Relaxed surfaces of Ba7S3F8 (R-3m)

Miller indices refer to the conventional cell with roughly a = 4.4 Å, c = 76.0 Å. A slab's termination, or an adsorbate's site, needn't be the most stable one. Unless it was free, the lattice is the bulk crystal's, which may come from another functional.

A (1 0 -1 10) slab (21 Ba, 24 F and 9 S atoms), relaxed in r2SCAN+rVV10:
54
Lattice="4.4056 0 0 0 28.4798 0 0 0 24.9954" pbc="T T F"
F 0 2.399 8.099
F 2.203 10.642 8.263
F 0 18.892 8.405
F 2.203 27.15 8.509
Ba 2.203 3.728 8.666
Ba 0 11.967 8.834
S 0 5.996 8.909
Ba 2.203 20.219 8.974
S 2.203 14.239 9.064
S 0 22.494 9.204
Ba 0 28.476 9.156
Ba 2.203 8.227 9.277
Ba 0 16.473 9.419
Ba 2.203 24.733 9.555
F 2.203 1.362 9.883
F 0 9.593 10.033
F 2.203 17.844 10.173
F 0 26.085 10.33
F 2.203 4.063 11.269
F 0 12.296 11.438
F 2.203 20.549 11.576
F 0 0.343 11.763
Ba 0 5.448 12.009
Ba 2.203 13.695 12.164
Ba 0 21.949 12.302
S 2.203 7.692 12.355
Ba 2.203 1.704 12.498
S 0 15.944 12.498
S 2.203 24.195 12.64
Ba 0 9.938 12.693
Ba 2.203 18.192 12.831
Ba 0 26.439 12.987
F 0 3.065 13.232
F 2.203 11.338 13.419
F 0 19.591 13.558
F 2.203 27.824 13.727
F 0 5.803 14.666
F 2.203 14.043 14.822
F 0 22.294 14.962
F 2.203 2.045 15.112
Ba 2.203 7.155 15.44
Ba 0 15.414 15.577
Ba 2.203 23.66 15.719
Ba 0 3.411 15.84
S 0 9.393 15.792
S 2.203 17.649 15.931
Ba 2.203 11.668 16.022
S 0 25.891 16.087
Ba 0 19.92 16.162
Ba 2.203 28.159 16.329
F 2.203 4.738 16.487
F 0 12.996 16.59
F 2.203 21.245 16.732
F 0 1.008 16.896

A (0001) slab (7 Ba, 8 F and 3 S atoms), relaxed in r2SCAN+rVV10 with the first 11 atoms held:
18
Lattice="4.4056 0 0 -2.2028 3.8153 0 0 0 39.5041" pbc="T T F"
Ba 2.203 1.272 12.315
S 0 0 14.194
Ba 0 2.544 16.075
F 2.203 1.272 16.975
F 0 2.544 18.732
Ba 2.203 1.272 19.635
S 0 0 21.514
Ba 0 2.544 23.393
F 2.203 1.272 24.296
F 0 2.544 26.053
Ba 2.203 1.272 26.953
F 0 0 8.025
Ba 0 2.544 8.79
F 2.203 1.272 9.682
F 0 2.544 11.401
S 0 0 28.83
Ba 0 2.544 30.718
F 2.203 1.272 31.525

A (1 0 -1 22) slab (28 Ba, 32 F and 12 S atoms), relaxed in r2SCAN+rVV10:
72
Lattice="4.4056 0 0 0 37.8443 0 0 0 25.1208" pbc="T T F"
Ba 0 14.743 8.053
F 2.203 16.159 8.139
Ba 0 4.179 8.348
F 2.203 5.601 8.43
S 2.203 12.572 8.414
F 2.203 19.547 8.612
Ba 0 31.474 8.628
S 2.203 2.009 8.71
F 2.203 32.898 8.716
F 2.203 9.013 8.942
Ba 0 20.977 8.861
Ba 0 10.381 8.999
F 2.203 22.394 8.989
S 2.203 29.306 8.968
F 2.203 36.294 9.241
Ba 0 37.659 9.297
F 2.203 25.755 9.481
Ba 0 27.104 9.571
Ba 2.203 17.615 10.375
Ba 2.203 7.052 10.666
F 0 19.16 10.667
F 0 8.577 10.939
S 0 15.392 11.009
Ba 2.203 34.326 10.961
F 0 22.227 11.093
Ba 2.203 23.809 11.215
F 0 35.856 11.238
S 0 4.821 11.308
F 0 11.621 11.318
Ba 2.203 13.186 11.531
F 0 25.289 11.499
F 0 1.053 11.616
S 0 32.097 11.597
Ba 2.203 2.619 11.826
F 0 28.326 11.884
Ba 2.203 29.87 12.074
Ba 0 20.432 13.046
F 2.203 21.976 13.237
Ba 0 9.838 13.295
F 2.203 11.405 13.505
S 2.203 18.205 13.524
F 2.203 25.012 13.622
Ba 0 37.115 13.59
F 2.203 0.837 13.803
S 2.203 7.636 13.813
F 2.203 14.446 13.883
Ba 0 26.493 13.905
F 2.203 28.075 14.028
S 2.203 34.91 14.111
F 2.203 3.88 14.182
Ba 0 15.976 14.16
Ba 0 5.405 14.455
F 2.203 31.142 14.454
Ba 0 32.687 14.746
Ba 2.203 23.197 15.55
F 0 24.546 15.64
Ba 2.203 12.643 15.824
F 0 14.007 15.879
Ba 2.203 2.077 16.121
F 0 27.908 16.132
F 0 3.445 16.179
S 0 20.996 16.153
Ba 2.203 29.324 16.26
S 0 10.448 16.41
F 0 17.404 16.405
Ba 2.203 18.828 16.493
F 0 30.754 16.509
F 0 6.857 16.691
S 0 37.729 16.707
Ba 2.203 8.278 16.772
F 0 34.142 16.982
Ba 2.203 35.558 17.068

A (10-17) slab (21 Ba, 24 F and 9 S atoms), relaxed in r2SCAN+rVV10 with the first 20 atoms held:
54
Lattice="4.4056 0 0 -2.2028 26.9928 0 0 0 26.5792" pbc="T T F"
Ba 0 8.769 11.476
Ba 2.203 12.55 11.502
F 2.203 19.458 11.783
F 0 23.204 11.821
S 0 14.744 12.082
F 2.203 10.041 12.378
Ba 2.203 16.938 12.663
Ba 0 20.701 12.696
Ba 2.203 24.464 12.728
F 0 4.368 13.013
S 0 26.658 13.309
F 0 18.198 13.57
F 2.203 21.944 13.608
Ba 0 1.86 13.889
Ba 2.203 5.641 13.916
F 2.203 12.538 14.2
S 0 7.834 14.496
F 2.203 3.13 14.793
Ba 2.203 10.027 15.077
Ba 0 13.808 15.104
Ba 0 11.407 8.087
S 2.203 13.441 8.372
F 0 18.203 8.381
F 2.203 21.968 8.429
F 0 9.211 8.898
Ba 0 15.708 9.125
Ba 2.203 19.474 9.167
Ba 0 23.231 9.182
F 2.203 3.114 9.62
S 2.203 25.418 9.695
F 2.203 16.886 9.934
F 0 20.711 10.047
Ba 2.203 0.613 10.323
Ba 0 4.402 10.372
F 0 11.43 10.623
S 2.203 6.525 11.003
F 0 1.856 11.245
F 0 20.697 15.323
F 2.203 24.486 15.385
S 2.203 16.047 15.575
F 0 11.146 15.956
Ba 0 18.165 16.212
Ba 2.203 21.934 16.238
Ba 0 25.718 16.299
F 2.203 5.679 16.64
S 0 0.914 16.935
F 2.203 19.446 16.976
F 0 23.196 17.027
Ba 2.203 3.101 17.423
Ba 0 6.872 17.446
F 0 13.365 17.683
F 0 4.381 18.151
S 2.203 9.135 18.206
Ba 0 11.169 18.493

A (0001) slab (7 Ba, 8 F and 3 S atoms), relaxed in r2SCAN+rVV10 with the first 12 atoms held:
18
Lattice="4.4056 0 0 -2.2028 3.8153 0 0 0 39.526" pbc="T T F"
Ba 0 0 12.561
F 0 2.544 13.451
F 0 0 15.23
Ba 0 2.544 16.103
F 2.203 1.272 16.975
F 0 2.544 18.754
Ba 2.203 1.272 19.644
S 0 0 21.524
Ba 0 2.544 23.404
F 2.203 1.272 24.305
F 0 2.544 26.062
Ba 2.203 1.272 26.965
F 0 0 7.992
Ba 0 2.544 8.797
S 2.203 1.272 10.685
S 0 0 28.84
Ba 0 2.544 30.728
F 2.203 1.272 31.534

A (10-17) slab (42 Ba, 48 F and 18 S atoms), relaxed in r2SCAN+rVV10 with the first 42 atoms held:
108
Lattice="8.8111 0 0 -2.2028 26.9928 0 0 0 26.6056" pbc="T T F"
Ba 2.203 1.258 11.502
Ba 6.608 1.258 11.502
Ba 0 5.022 11.534
Ba 4.406 5.022 11.534
Ba 2.203 24.488 11.469
Ba 6.608 24.488 11.469
F 0 11.918 11.819
F 4.406 11.918 11.819
S 2.203 7.215 12.115
S 6.608 7.215 12.115
F 0 2.502 12.415
F 4.406 2.502 12.415
F 0 25.748 12.376
F 4.406 25.748 12.376
Ba 0 9.41 12.696
Ba 4.406 9.41 12.696
Ba 2.203 13.191 12.722
Ba 6.608 13.191 12.722
F 2.203 20.088 13.007
F 6.608 20.088 13.007
S 0 15.384 13.303
S 4.406 15.384 13.303
F 2.203 10.68 13.599
F 6.608 10.68 13.599
Ba 2.203 17.577 13.884
Ba 6.608 17.577 13.884
Ba 0 21.358 13.91
Ba 4.406 21.358 13.91
F 2.203 1.273 14.191
F 6.608 1.273 14.191
F 0 5.019 14.229
F 4.406 5.019 14.229
S 2.203 23.553 14.49
S 6.608 23.553 14.49
F 0 18.849 14.786
F 4.406 18.849 14.786
Ba 0 2.517 15.104
Ba 4.406 2.517 15.104
Ba 2.203 6.28 15.136
Ba 6.608 6.28 15.136
Ba 0 25.746 15.071
Ba 4.406 25.746 15.071
F -0.002 2.769 6.73
Ba -0.005 0.672 8.073
Ba 2.008 3.897 8.147
Ba 6.803 3.902 8.149
S 4.405 5.933 8.441
F 2.208 10.711 8.445
F 6.6 10.71 8.443
S 0 6.168 8.491
F 2.273 1.374 8.703
F 6.529 1.376 8.704
Ba 6.587 8.191 9.149
Ba 2.223 8.191 9.151
Ba -0.002 11.942 9.174
Ba 4.404 11.956 9.176
F -0.003 2.809 9.498
F 0.003 18.841 9.627
F 4.401 18.841 9.627
S 2.2 14.153 9.697
S 6.608 14.153 9.697
F -0.002 9.447 10.045
F 4.406 9.446 10.049
Ba 0 16.311 10.32
Ba 4.403 16.312 10.32
Ba 2.202 20.094 10.364
Ba 6.608 20.087 10.364
F 6.607 26.861 10.467
F 2.285 3.844 10.705
F 6.527 3.846 10.712
S -0.016 22.307 10.844
S 4.42 22.308 10.842
F 2.204 26.955 10.889
F 2.202 17.581 11.232
F 6.607 17.576 11.232
F 2.204 13.186 15.373
F 6.61 13.192 15.373
F 2.202 3.813 15.716
S -0.015 8.46 15.763
S 4.421 8.461 15.761
F -2.122 26.922 15.893
F 2.12 26.924 15.901
F 6.61 3.906 16.138
Ba 2.204 10.673 16.241
Ba 6.609 10.681 16.242
Ba 0.002 14.456 16.285
Ba 4.406 14.457 16.286
F -0.001 21.322 16.556
F 4.408 21.321 16.56
S 2.205 16.615 16.908
S 6.609 16.615 16.909
F 0.005 11.927 16.979
F 4.402 11.927 16.979
F 6.611 0.966 17.107
Ba 0.001 18.811 17.43
Ba 4.407 18.826 17.431
Ba 2.183 22.577 17.454
Ba 6.63 22.577 17.457
F 0.079 2.399 17.902
F 4.335 2.401 17.903
S 4.405 24.6 18.115
F 2.197 20.057 18.16
F 6.616 20.057 18.163
S 0 24.835 18.164
Ba 6.613 3.103 18.533
Ba 2.398 26.871 18.459
Ba 6.414 26.865 18.457
F 6.61 1.006 19.876

A (0001) slab (14 Ba, 16 F and 6 S atoms), relaxed in r2SCAN+rVV10 with the first 19 atoms held:
36
Lattice="4.4056 0 0 -2.2028 3.8153 0 0 0 64.9866" pbc="T T F"
Ba 2.203 1.272 19.635
S 0 0 21.514
Ba 0 2.544 23.393
F 2.203 1.272 24.296
F 0 2.544 26.053
Ba 2.203 1.272 26.953
S 0 0 28.834
Ba 0 2.544 30.713
F 2.203 1.272 31.604
F 0 2.544 33.382
Ba 2.203 1.272 34.255
F 0 0 35.128
F 2.203 1.272 36.906
Ba 0 0 37.797
S 0 2.544 39.677
Ba 2.203 1.272 41.557
F 0 0 42.458
F 2.203 1.272 44.214
Ba 0 0 45.117
F 0 0 8.025
Ba 0 2.544 8.79
F 2.203 1.272 9.682
F 0 2.544 11.401
Ba 2.203 1.272 12.315
S 0 0 14.194
Ba 0 2.544 16.075
F 2.203 1.272 16.975
F 0 2.544 18.732
S 0 2.544 46.996
Ba 2.203 1.272 48.875
F 0 0 49.779
F 2.203 1.272 51.535
Ba 0 0 52.436
S 0 2.544 54.312
Ba 2.203 1.272 56.201
F 0 0 57.008

A (1 0 -1 10) slab (35 Ba, 40 F and 15 S atoms), relaxed in r2SCAN+rVV10 with the first 34 atoms held:
90
Lattice="4.4056 0 0 0 28.4798 0 0 0 31.823" pbc="T T F"
S 2.203 24.197 12.643
Ba 0 9.941 12.651
Ba 2.203 18.193 12.797
Ba 0 26.446 12.941
F 0 3.053 13.246
F 2.203 11.315 13.387
F 0 19.569 13.531
F 2.203 27.811 13.682
F 0 5.78 14.728
F 2.203 14.022 14.878
F 0 22.276 15.023
F 2.203 2.059 15.163
Ba 2.203 7.145 15.468
Ba 0 15.398 15.613
S 0 9.394 15.766
Ba 2.203 23.65 15.758
Ba 0 3.408 15.911
S 2.203 17.647 15.911
Ba 2.203 11.645 16.065
S 0 25.901 16.057
Ba 0 19.897 16.21
Ba 2.203 28.15 16.355
F 2.203 4.756 16.66
F 0 13.018 16.8
F 2.203 21.273 16.945
F 0 1.035 17.095
F 2.203 7.483 18.141
F 0 15.726 18.292
F 2.203 23.98 18.436
F 0 3.762 18.577
Ba 0 8.848 18.882
Ba 2.203 17.102 19.026
S 2.203 11.098 19.18
Ba 0 25.354 19.172
F 0 2.406 8.104
F 2.203 10.643 8.258
F 0 18.894 8.409
F 2.203 27.156 8.526
Ba 2.203 3.731 8.678
Ba 0 11.972 8.819
S 0 5.994 8.92
Ba 2.203 20.224 8.968
S 2.203 14.237 9.065
Ba 0 0.006 9.156
S 0 22.492 9.211
Ba 2.203 8.222 9.268
Ba 0 16.469 9.413
Ba 2.203 24.727 9.554
F 2.203 1.369 9.895
F 0 9.597 10.016
F 2.203 17.846 10.161
F 0 26.085 10.315
F 2.203 4.067 11.284
F 0 12.302 11.426
F 2.203 20.555 11.573
F 0 0.352 11.757
Ba 0 5.443 12.03
Ba 2.203 13.692 12.175
S 2.203 7.69 12.343
Ba 0 21.948 12.32
Ba 2.203 1.708 12.514
S 0 15.941 12.487
Ba 2.203 5.107 19.309
S 0 19.354 19.336
Ba 0 13.347 19.503
S 2.203 27.605 19.48
Ba 2.203 21.603 19.648
Ba 0 1.372 19.793
F 0 6.463 20.066
F 2.203 14.74 20.25
F 0 22.993 20.397
F 2.203 2.748 20.539
F 0 9.21 21.508
F 2.203 17.449 21.662
F 0 25.698 21.807
F 2.203 5.446 21.928
Ba 2.203 10.568 22.269
Ba 0 18.826 22.41
S 0 12.802 22.611
Ba 2.203 27.073 22.555
Ba 0 6.809 22.667
S 2.203 21.058 22.758
S 0 0.821 22.903
Ba 2.203 15.071 22.855
Ba 0 23.323 23.004
Ba 2.203 3.084 23.145
F 2.203 8.139 23.297
F 0 16.4 23.414
F 2.203 24.652 23.564
F 0 4.409 23.719

A (0001) slab (14 Ba, 16 F and 6 S atoms), relaxed in r2SCAN+rVV10 with the first 19 atoms held:
36
Lattice="4.4056 0 0 -2.2028 3.8153 0 0 0 65.0084" pbc="T T F"
Ba 2.203 1.272 19.644
S 0 0 21.524
Ba 0 2.544 23.404
F 2.203 1.272 24.305
F 0 2.544 26.062
Ba 2.203 1.272 26.965
S 0 0 28.844
Ba 0 2.544 30.723
F 2.203 1.272 31.626
F 0 2.544 33.382
Ba 2.203 1.272 34.283
S 0 0 36.164
Ba 0 2.544 38.043
F 2.203 1.272 38.934
F 0 2.544 40.712
Ba 2.203 1.272 41.585
F 0 0 42.458
F 2.203 1.272 44.236
Ba 0 0 45.127
F 0 0 7.992
Ba 0 2.544 8.797
S 2.203 1.272 10.685
Ba 0 0 12.561
F 0 2.544 13.451
F 0 0 15.23
Ba 0 2.544 16.103
F 2.203 1.272 16.975
F 0 2.544 18.754
S 0 2.544 47.006
Ba 2.203 1.272 48.887
F 0 0 49.788
F 2.203 1.272 51.544
Ba 0 0 52.447
S 0 2.544 54.323
Ba 2.203 1.272 56.211
F 0 0 57.016
